Relaxed structures from a DFT study of Sc on W's site at the 1/2⟨111⟩ screw dislocation in W (Im-3m)

They can include metastable forms and reference structures, such as a clean host or a free molecule. Learned potentials proposed many of the starting structures, and made any amorphous part.

The defect in the dipole's cell (ScW692), relaxed in PBEsol with the first 510 atoms held:
693
Lattice="27.0911 -24.573 1.3645 27.0911 24.573 -1.3645 0 0 8.1959" pbc="T T T"
W 27.739 21.22 -1.048
W 14.846 12.286 -0.56
W 38.057 12.286 -0.622
W 18.725 10.058 -0.394
W 34.188 10.056 -0.444
W 18.725 14.513 -0.394
W 34.188 14.516 -0.444
W 18.73 5.598 -0.292
W 22.596 7.825 -0.271
W 30.321 7.82 -0.297
W 26.46 10.053 -0.285
W 22.595 12.285 -0.315
W 30.324 12.285 -0.341
W 26.46 14.517 -0.285
W 22.596 16.746 -0.27
W 30.321 16.75 -0.297
W 30.312 3.35 -0.165
W 26.457 5.587 -0.202
W 26.457 18.983 -0.201
W 30.312 21.222 -0.164
W 18.73 1.13 -0.056
W 9.648 3.382 -0.082
W 22.593 3.359 -0.137
W 26.447 1.117 -0.048
W 26.448 23.455 -0.047
W 9.663 7.834 0.073
W 18.719 -3.354 0.215
W 14.889 -1.138 0.218
W 13.558 5.616 0.33
W 13.552 10.061 0.293
W 4.501 -1.111 0.377
W 36.767 14.515 0.355
W 14.84 -5.6 0.491
W 8.349 1.134 0.536
W 17.436 7.83 0.506
W 32.897 7.823 0.546
W 17.432 12.285 0.46
W 32.9 12.285 0.502
W 32.897 16.749 0.546
W 38.052 -10.062 0.614
W 4.494 3.365 0.618
W 21.306 10.056 0.584
W 29.036 10.053 0.603
W 25.172 12.285 0.616
W 21.306 14.514 0.584
W 29.035 14.518 0.603
W 13.577 1.143 0.677
W 17.444 3.369 0.681
W 21.307 5.595 0.679
W 29.031 5.586 0.688
W 25.172 7.822 0.658
W 25.172 16.748 0.659
W 29.031 18.985 0.689
W 10.966 -7.831 0.756
W 10.956 -3.378 0.835
W 25.167 3.355 0.781
W 25.166 21.217 0.783
W 21.302 1.125 0.865
W 29.02 1.113 0.852
W 8.365 5.604 0.854
W 7.092 -5.594 1.009
W 29.011 -3.359 1.044
W 17.446 -1.116 1.026
W 25.157 -1.118 0.955
W 25.147 -18.984 1.107
W 25.147 -5.588 1.108
W 21.292 -3.351 1.072
W 12.257 3.415 1.137
W 12.257 7.837 1.137
W 32.874 -18.973 1.198
W 29.008 -16.746 1.177
W 25.144 -14.517 1.191
W 21.28 -12.286 1.248
W 29.009 -12.286 1.222
W 25.144 -10.054 1.192
W 21.283 -7.821 1.204
W 29.009 -7.825 1.177
W 32.874 -5.599 1.199
W 7.067 -1.116 1.246
W 32.879 -14.514 1.3
W 32.879 -10.059 1.301
W 17.422 -5.593 1.263
W 16.141 10.059 1.327
W 35.477 12.286 1.317
W 16.141 14.512 1.328
W 17.416 -10.056 1.35
W 13.556 -3.378 1.437
W 3.211 1.126 1.408
W 16.149 5.603 1.419
W 35.476 16.746 1.351
W 13.547 -12.287 1.528
W 36.758 -12.287 1.467
W 13.547 -7.831 1.515
W 20.017 7.828 1.501
W 23.884 10.054 1.53
W 31.611 10.053 1.461
W 20.015 12.285 1.454
W 27.748 12.285 1.518
W 23.884 14.516 1.531
W 31.611 14.518 1.461
W 10.935 1.141 1.594
W 7.069 3.37 1.591
W 23.882 5.591 1.617
W 31.605 5.588 1.551
W 27.747 7.82 1.56
W 27.747 16.75 1.561
W 23.882 18.98 1.618
W 31.605 18.983 1.552
W 40.643 -10.062 1.658
W 16.163 1.133 1.737
W 20.019 3.365 1.655
W 27.739 3.351 1.683
W 27.739 21.22 1.684
W 9.673 -5.6 1.781
W 23.876 1.121 1.778
W 27.728 -23.452 1.859
W 20.012 -1.111 1.896
W 27.729 -1.121 1.861
W 10.956 5.617 1.943
W 27.721 -18.98 2.021
W 27.722 -5.591 2.021
W 23.865 -3.352 1.955
W 31.585 -3.365 1.984
W 23.857 -16.751 2.078
W 31.587 -16.744 2.137
W 27.72 -14.516 2.108
W 23.856 -12.286 2.12
W 27.72 -10.055 2.108
W 23.857 -7.821 2.079
W 31.587 -7.828 2.138
W 19.999 -5.588 2.088
W 5.793 -3.355 2.058
W 16.145 -3.365 2.138
W 9.624 -1.138 2.056
W 38.057 12.286 2.11
W 31.589 -12.286 2.185
W 19.993 -10.054 2.177
W 1.929 -1.114 2.218
W 14.85 7.834 2.201
W 14.846 12.286 2.172
W 35.463 -14.513 2.311
W 16.127 -12.286 2.321
W 35.463 -10.06 2.311
W 16.128 -7.826 2.288
W 5.783 1.13 2.329
W 18.725 10.058 2.338
W 34.188 10.056 2.288
W 18.725 14.513 2.338
W 34.188 14.516 2.288
W 14.865 3.382 2.354
W 18.73 5.598 2.44
W 30.321 7.82 2.435
W 26.46 10.053 2.447
W 22.595 12.285 2.417
W 30.324 12.285 2.391
W 26.46 14.517 2.447
W 30.321 16.75 2.435
W 39.348 -12.287 2.501
W 12.256 -10.059 2.502
W 12.257 -5.603 2.502
W 12.258 -1.144 2.499
W 26.457 5.587 2.53
W 22.596 7.825 2.461
W 22.596 16.746 2.462
W 26.457 18.983 2.531
W 9.648 3.382 2.65
W 22.593 3.359 2.595
W 30.312 3.35 2.567
W 30.312 21.222 2.568
W 18.73 1.13 2.676
W 26.447 1.117 2.684
W 26.448 23.455 2.685
W 22.584 -1.114 2.787
W 30.302 -1.126 2.774
W 9.663 7.834 2.805
W 26.437 -21.217 2.856
W 8.368 -3.366 2.867
W 18.719 -3.354 2.947
W 26.438 -3.355 2.857
W 30.297 -18.976 2.959
W 26.432 -16.749 2.979
W 22.568 -14.518 3.035
W 26.432 -12.285 3.023
W 22.568 -10.053 3.035
W 26.432 -7.823 2.98
W 22.573 -5.587 2.95
W 30.297 -5.596 2.959
W 14.889 -1.138 2.95
W 13.552 10.061 3.025
W 34.168 -16.743 3.132
W 30.298 -14.515 3.054
W 18.704 -12.286 3.137
W 30.298 -10.057 3.055
W 18.707 -7.823 3.093
W 34.168 -7.831 3.133
W 4.501 -1.111 3.109
W 13.558 5.616 3.062
W 36.767 14.515 3.087
W 34.172 -12.286 3.178
W 14.84 -5.6 3.223
W 17.436 7.83 3.238
W 17.432 12.285 3.192
W 32.9 12.285 3.234
W 38.052 -14.512 3.345
W 14.837 -10.058 3.283
W 38.052 -10.062 3.346
W 8.349 1.134 3.268
W 32.897 7.823 3.278
W 21.306 10.056 3.316
W 29.036 10.053 3.335
W 25.172 12.285 3.348
W 21.306 14.514 3.316
W 29.035 14.518 3.335
W 32.897 16.749 3.278
W 13.577 1.143 3.409
W 4.494 3.365 3.35
W 17.444 3.369 3.413
W 21.307 5.595 3.411
W 29.031 5.586 3.42
W 25.172 7.822 3.39
W 25.172 16.748 3.391
W 29.031 18.985 3.421
W 10.966 -7.831 3.488
W 25.167 3.355 3.513
W 25.166 21.217 3.515
W 10.956 -3.378 3.567
W 21.302 1.125 3.597
W 29.02 1.113 3.584
W 8.365 5.604 3.586
W 7.092 -5.594 3.741
W 25.157 -1.118 3.687
W 29.011 -21.213 3.774
W 25.147 -18.984 3.839
W 25.147 -5.588 3.84
W 21.292 -3.351 3.804
W 29.011 -3.359 3.776
W 17.446 -1.116 3.758
W 32.874 -18.973 3.93
W 29.008 -16.746 3.909
W 25.144 -14.517 3.923
W 25.144 -10.054 3.924
W 21.283 -7.821 3.936
W 29.009 -7.825 3.909
W 32.874 -5.599 3.931
W 12.257 3.415 3.869
W 12.257 7.837 3.869
W 32.879 -14.514 4.032
W 21.28 -12.286 3.98
W 29.009 -12.286 3.954
W 32.879 -10.059 4.033
W 17.422 -5.593 3.995
W 7.067 -1.116 3.978
W 35.477 12.286 4.049
W 17.416 -10.056 4.082
W 3.211 1.126 4.14
W 16.141 10.059 4.059
W 16.141 14.512 4.06
W 35.476 16.746 4.083
W 36.758 -12.287 4.199
W 13.547 -7.831 4.247
W 13.556 -3.378 4.169
W 16.149 5.603 4.151
W 20.017 7.828 4.233
W 31.611 10.053 4.193
W 20.015 12.285 4.186
W 31.611 14.518 4.193
W 13.547 -12.287 4.26
W 10.935 1.141 4.326
W 7.069 3.37 4.323
W 23.882 5.591 4.349
W 31.605 5.588 4.283
W 27.747 7.82 4.292
W 23.884 10.054 4.262
W 27.748 12.285 4.25
W 23.884 14.516 4.263
W 27.747 16.75 4.293
W 31.605 18.983 4.283
W 40.643 -10.062 4.39
W 20.019 3.365 4.387
W 27.739 3.351 4.415
W 23.882 18.98 4.35
W 27.739 21.22 4.416
W 9.673 -5.6 4.513
W 16.163 1.133 4.469
W 23.876 1.121 4.51
W 27.728 -23.452 4.591
W 20.012 -1.111 4.628
W 27.729 -1.121 4.593
W 23.865 -3.352 4.687
W 31.585 -3.365 4.716
W 10.956 5.617 4.675
W 27.721 -18.98 4.753
W 23.857 -16.751 4.81
W 27.72 -14.516 4.84
W 27.72 -10.055 4.84
W 23.857 -7.821 4.811
W 19.999 -5.588 4.82
W 27.722 -5.591 4.753
W 5.793 -3.355 4.79
W 9.624 -1.138 4.788
W 38.057 12.286 4.842
W 31.587 -16.744 4.869
W 23.856 -12.286 4.852
W 31.589 -12.286 4.917
W 19.993 -10.054 4.909
W 31.587 -7.828 4.87
W 16.145 -3.365 4.87
W 14.85 7.834 4.933
W 14.846 12.286 4.904
W 35.463 -14.513 5.043
W 35.463 -10.06 5.043
W 16.128 -7.827 5.02
W 1.929 -1.114 4.95
W 34.188 10.056 5.02
W 34.188 14.516 5.02
W 16.127 -12.286 5.053
W 5.783 1.13 5.061
W 14.865 3.382 5.086
W 18.725 10.058 5.07
W 22.595 12.285 5.149
W 30.324 12.285 5.123
W 18.725 14.513 5.07
W 39.348 -12.287 5.233
W 12.256 -10.059 5.234
W 12.257 -5.603 5.234
W 12.258 -1.144 5.231
W 18.73 5.598 5.172
W 22.596 7.825 5.193
W 30.321 7.82 5.167
W 26.46 10.053 5.179
W 26.46 14.517 5.179
W 22.596 16.746 5.194
W 30.321 16.75 5.167
W 22.593 3.359 5.327
W 30.312 3.35 5.299
W 26.457 5.587 5.262
W 26.457 18.983 5.263
W 30.312 21.222 5.3
W 18.73 1.13 5.408
W 26.447 1.117 5.416
W 9.648 3.382 5.382
W 26.448 23.455 5.417
W 22.584 -1.114 5.519
W 30.302 -1.126 5.506
W 9.663 7.834 5.537
W 26.437 -21.217 5.588
W 8.368 -3.366 5.599
W 26.438 -3.355 5.589
W 30.297 -18.976 5.691
W 26.432 -16.749 5.711
W 26.432 -7.823 5.712
W 22.573 -5.587 5.682
W 30.297 -5.596 5.691
W 18.719 -3.354 5.679
W 14.889 -1.138 5.682
W 22.568 -14.518 5.767
W 30.298 -14.515 5.786
W 26.432 -12.285 5.755
W 22.568 -10.053 5.767
W 30.298 -10.057 5.786
W 18.707 -7.823 5.825
W 4.501 -1.111 5.841
W 13.558 5.616 5.794
W 13.552 10.061 5.757
W 36.767 14.515 5.819
W 34.168 -16.743 5.864
W 18.704 -12.286 5.869
W 34.172 -12.286 5.91
W 34.168 -7.831 5.865
W 17.432 12.285 5.924
W 14.837 -10.058 6.015
W 14.84 -5.6 5.955
W 8.349 1.134 6
W 17.436 7.83 5.97
W 32.897 7.823 6.01
W 21.306 10.056 6.048
W 32.9 12.285 5.966
W 21.306 14.514 6.048
W 32.897 16.749 6.01
W 38.052 -14.512 6.077
W 38.052 -10.062 6.078
W 13.577 1.143 6.141
W 4.494 3.365 6.082
W 17.444 3.369 6.145
W 21.307 5.595 6.143
W 25.172 7.822 6.122
W 29.036 10.053 6.067
W 25.172 12.285 6.08
W 29.035 14.518 6.067
W 25.172 16.748 6.123
W 10.966 -7.831 6.22
W 25.167 3.355 6.245
W 29.031 5.586 6.152
W 29.031 18.985 6.153
W 25.166 21.217 6.247
W 10.956 -3.378 6.299
W 21.302 1.125 6.329
W 29.02 1.113 6.316
W 8.365 5.604 6.318
W 25.157 -1.118 6.419
W 29.011 -21.213 6.506
W 7.092 -5.594 6.473
W 21.292 -3.351 6.536
W 29.011 -3.359 6.508
W 17.446 -1.116 6.49
W 25.147 -18.984 6.571
W 29.008 -16.746 6.641
W 29.009 -7.825 6.641
W 25.147 -5.588 6.572
W 12.257 3.415 6.601
W 12.257 7.837 6.601
W 32.874 -18.973 6.662
W 25.144 -14.517 6.655
W 21.28 -12.286 6.712
W 29.009 -12.286 6.686
W 25.144 -10.054 6.655
W 21.283 -7.821 6.668
W 17.422 -5.593 6.727
W 32.874 -5.599 6.663
W 7.067 -1.116 6.71
W 32.879 -14.514 6.764
W 17.416 -10.056 6.814
W 32.879 -10.059 6.765
W 16.141 10.059 6.791
W 35.477 12.286 6.781
W 16.141 14.512 6.792
W 35.476 16.746 6.815
W 36.758 -12.287 6.931
W 13.556 -3.378 6.901
W 3.211 1.126 6.872
W 16.149 5.603 6.883
W 31.611 10.053 6.925
W 20.015 12.285 6.918
W 31.611 14.518 6.926
W 13.547 -12.287 6.992
W 13.547 -7.831 6.979
W 31.605 5.588 7.015
W 20.017 7.828 6.965
W 27.747 7.82 7.024
W 23.884 10.054 6.994
W 27.748 12.285 6.982
W 23.884 14.516 6.995
W 27.747 16.75 7.025
W 31.605 18.983 7.016
W 40.643 -10.062 7.122
W 10.935 1.141 7.058
W 7.069 3.37 7.055
W 20.019 3.365 7.119
W 27.739 3.351 7.147
W 23.882 5.591 7.081
W 23.882 18.98 7.082
W 9.673 -5.6 7.245
W 16.163 1.133 7.201
W 23.876 1.121 7.242
W 27.728 -23.452 7.323
W 27.729 -1.121 7.325
W 23.865 -3.352 7.419
W 31.585 -3.365 7.448
W 20.012 -1.111 7.36
W 10.956 5.617 7.407
W 27.721 -18.98 7.485
W 23.857 -16.751 7.542
W 23.857 -7.821 7.543
W 27.722 -5.591 7.485
W 5.793 -3.355 7.522
W 9.624 -1.138 7.52
W 31.587 -16.744 7.601
W 27.72 -14.516 7.572
W 23.856 -12.286 7.584
W 31.589 -12.286 7.649
W 19.993 -10.054 7.641
W 27.72 -10.055 7.572
W 31.587 -7.828 7.602
W 19.999 -5.588 7.552
W 16.145 -3.365 7.602
W 1.929 -1.114 7.682
W 14.85 7.834 7.665
W 35.463 -14.513 7.775
W 16.127 -12.286 7.785
W 35.463 -10.06 7.775
W 16.128 -7.827 7.752
W 5.783 1.13 7.793
W 14.865 3.382 7.819
W 39.348 -12.287 7.966
W 12.256 -10.059 7.966
W 12.257 -5.603 7.966
W 12.258 -1.144 7.963
W 30.302 -1.126 8.238
W 26.437 -21.217 8.32
W 8.368 -3.366 8.331
W 26.438 -3.355 8.321
W 22.584 -1.114 8.251
W 30.297 -18.976 8.423
W 26.432 -16.749 8.443
W 26.432 -7.823 8.444
W 22.573 -5.587 8.414
W 30.297 -5.596 8.423
W 22.568 -14.518 8.499
W 30.298 -14.515 8.518
W 26.432 -12.285 8.487
W 22.568 -10.053 8.499
W 30.298 -10.057 8.519
W 34.168 -16.743 8.596
W 18.704 -12.286 8.601
W 34.172 -12.286 8.642
W 18.707 -7.823 8.557
W 34.168 -7.831 8.597
W 14.837 -10.058 8.748
W 38.052 -14.512 8.809
W 29.011 -21.213 9.238
W 44.514 5.6 -0.093
W 40.63 3.4 0.1
W 34.159 -3.37 0.227
W 38.006 -1.14 0.232
W 40.637 7.833 0.155
W 47.113 -3.369 0.285
W 43.251 -1.131 0.349
W 50.968 -1.122 0.41
W 36.764 5.601 0.421
W 36.766 10.059 0.357
W 47.1 1.108 0.522
W 38.044 -5.623 0.576
W 36.712 1.14 0.696
W 32.884 3.354 0.694
W 47.091 5.591 0.725
W 21.309 18.974 0.678
W 41.941 -7.835 0.833
W 43.231 3.367 0.777
W 43.219 7.83 0.929
W 41.961 -3.389 0.983
W 32.873 -1.132 0.964
W 45.824 -5.604 1.071
W 39.354 1.149 1.15
W 39.347 5.608 1.144
W 39.347 10.06 1.139
W 21.283 -16.751 1.205
W 49.685 -3.361 1.227
W 36.74 -3.384 1.284
W 45.827 -1.14 1.303
W 17.416 -14.515 1.352
W 36.754 -7.835 1.437
W 49.678 1.113 1.419
W 35.476 7.828 1.353
W 35.456 3.366 1.506
W 20.018 16.742 1.501
W 41.981 1.158 1.641
W 45.813 3.361 1.586
W 40.647 -5.618 1.689
W 31.592 1.111 1.745
W 44.528 -7.833 1.868
W 35.439 -1.133 1.904
W 41.931 5.611 1.872
W 41.928 10.058 1.922
W 23.866 -21.221 1.954
W 44.538 -3.375 2.039
W 40.668 -1.142 2.014
W 38.056 7.834 2.128
W 19.993 -14.518 2.179
W 35.454 -5.604 2.219
W 48.396 -1.127 2.224
W 38.042 3.378 2.214
W 52.248 1.117 2.32
W 44.548 1.114 2.386
W 48.384 3.349 2.435
W 34.182 5.592 2.379
W 39.348 -7.84 2.501
W 39.348 -3.415 2.495
W 34.156 1.116 2.614
W 44.512 5.597 2.637
W 43.241 -5.607 2.781
W 40.635 3.395 2.824
W 40.636 7.834 2.887
W 22.573 -18.986 2.951
W 34.161 -3.37 2.958
W 47.112 -3.369 3.018
W 38.03 -1.141 2.959
W 18.708 -16.747 3.096
W 43.264 -1.153 3.082
W 50.969 -1.123 3.143
W 36.766 10.059 3.089
W 36.763 5.602 3.152
W 38.045 -5.619 3.307
W 47.106 1.109 3.256
W 36.717 1.138 3.429
W 32.883 3.355 3.425
W 21.309 18.974 3.41
W 43.24 3.377 3.512
W 47.089 5.591 3.459
W 41.941 -7.835 3.564
W 41.954 -3.388 3.708
W 32.873 -1.132 3.696
W 43.22 7.829 3.663
W 45.824 -5.604 3.802
W 21.284 -16.75 3.937
W 39.347 1.143 3.899
W 39.345 5.608 3.878
W 39.347 10.061 3.872
W 36.739 -3.385 4.014
W 49.685 -3.361 3.959
W 45.831 -1.136 4.029
W 17.416 -14.514 4.084
W 35.475 7.827 4.085
W 36.754 -7.834 4.169
W 49.678 1.113 4.15
W 35.457 3.364 4.24
W 20.019 16.741 4.233
W 41.997 1.128 4.259
W 45.818 3.353 4.309
W 40.648 -5.62 4.423
W 31.592 1.111 4.476
W 44.528 -7.832 4.601
W 35.44 -1.132 4.635
W 41.925 5.61 4.597
W 23.866 -21.22 4.686
W 41.929 10.059 4.653
W 44.539 -3.373 4.773
W 40.677 -1.14 4.761
W 19.993 -14.518 4.911
W 38.045 3.386 4.939
W 38.056 7.834 4.859
W 35.454 -5.605 4.951
W 48.396 -1.128 4.958
W 44.536 1.111 5.121
W 52.247 1.117 5.052
W 34.182 5.592 5.111
W 39.348 -7.839 5.233
W 39.348 -3.421 5.227
W 48.385 3.351 5.169
W 34.152 1.116 5.345
W 44.509 5.592 5.371
W 43.241 -5.606 5.513
W 40.648 3.373 5.558
W 40.637 7.835 5.62
W 22.573 -18.986 5.682
W 34.16 -3.371 5.689
W 47.112 -3.368 5.749
W 38.02 -1.163 5.687
W 18.708 -16.746 5.828
W 43.266 -1.16 5.807
W 36.767 10.058 5.821
W 50.968 -1.122 5.874
W 36.762 5.603 5.884
W 38.046 -5.618 6.038
W 47.11 1.109 5.985
W 21.309 18.975 6.142
W 36.71 1.134 6.161
W 32.883 3.354 6.158
W 43.255 3.387 6.227
W 47.089 5.589 6.189
W 41.942 -7.836 6.296
W 41.958 -3.393 6.444
W 32.874 -1.131 6.428
W 43.218 7.828 6.393
W 45.823 -5.602 6.533
W 39.277 1.136 6.628
W 39.345 5.613 6.604
W 39.347 10.06 6.604
W 21.283 -16.75 6.669
W 36.735 -3.387 6.748
W 49.685 -3.361 6.691
W 17.416 -14.515 6.817
W 45.825 -1.135 6.764
W 35.476 7.827 6.818
W 36.753 -7.836 6.9
W 49.674 1.113 6.883
Sc 41.954 1.122 7.047
W 35.458 3.366 6.969
W 45.817 3.358 7.046
W 20.018 16.743 6.964
W 40.649 -5.619 7.155
W 31.591 1.111 7.209
W 44.528 -7.832 7.332
W 41.929 5.605 7.332
W 23.866 -21.221 7.418
W 35.435 -1.135 7.366
W 41.928 10.059 7.385
W 44.542 -3.377 7.509
W 40.628 -1.199 7.481
W 19.994 -14.517 7.643
W 38.057 7.832 7.592
W 35.455 -5.604 7.683
W 48.394 -1.128 7.69
W 38.04 3.385 7.674
W 52.249 1.117 7.784
W 34.182 5.593 7.843
W 44.565 1.12 7.867
W 48.382 3.35 7.901
W 39.347 -7.84 7.964
W 39.341 -3.42 7.958
W 34.157 1.116 8.079
W 43.242 -5.608 8.246
W 22.573 -18.986 8.414
W 18.706 -16.75 8.559
